Relaxed crystal structures

BaPbI4 (C2/m), relaxed in r2SCAN+rVV10:
{"group": "C2/m", "cell": {"a": 16.173, "b": 4.813, "c": 8.417, "beta": 121}, "sites": [["Ba", "2a", 0, 0, 0], ["Pb", "2d", 0, 0.5, 0.5], ["I", "4i", 0.1312, 0, 0.781], ["I", "4i", 0.367, 0, 0.6825]]}

SrPbO2 (P21/m), relaxed in r2SCAN+rVV10:
{"group": "P2_1/m", "cell": {"a": 6.518, "b": 3.527, "c": 6.856, "beta": 102.48}, "sites": [["Sr", "2e", 0.2454, 0.25, 0.4306], ["Pb", "2e", 0.7564, 0.25, 0.1123], ["O", "2e", 0.0419, 0.25, 0.7265], ["O", "2e", 0.5884, 0.25, 0.3459]]}

PbAc2I2 (R-3m), relaxed in r2SCAN+rVV10:
{"group": "R-3m", "cell": {"a": 4.834, "c": 32.861}, "sites": [["Pb", "3a", 0, 0, 0], ["Ac", "6c", 0, 0, 0.3895], ["I", "6c", 0, 0, 0.2161]]}

Pb2CdO2I2 (C2/m), relaxed in r2SCAN+rVV10:
{"group": "C2/m", "cell": {"a": 12.535, "b": 4.02, "c": 8.35, "beta": 122.32}, "sites": [["Pb", "4i", 0.1941, 0, 0.7881], ["Cd", "2a", 0, 0, 0], ["O", "4i", 0.1915, 0, 0.0605], ["I", "4i", 0.4289, 0, 0.6808]]}

PbPr2I2 (R-3m), relaxed in r2SCAN+rVV10:
{"group": "R-3m", "cell": {"a": 4.552, "c": 32.442}, "sites": [["Pb", "3a", 0, 0, 0], ["Pr", "6c", 0, 0, 0.3885], ["I", "6c", 0, 0, 0.2177]]}

Pb2HgO2I2 (C2/m), relaxed in r2SCAN+rVV10:
{"group": "C2/m", "cell": {"a": 12.11, "b": 4.097, "c": 8.621, "beta": 123.05}, "sites": [["Pb", "4i", 0.19, 0, 0.7847], ["Hg", "2a", 0, 0, 0], ["O", "4i", 0.1895, 0, 0.056], ["I", "4i", 0.4264, 0, 0.6574]]}
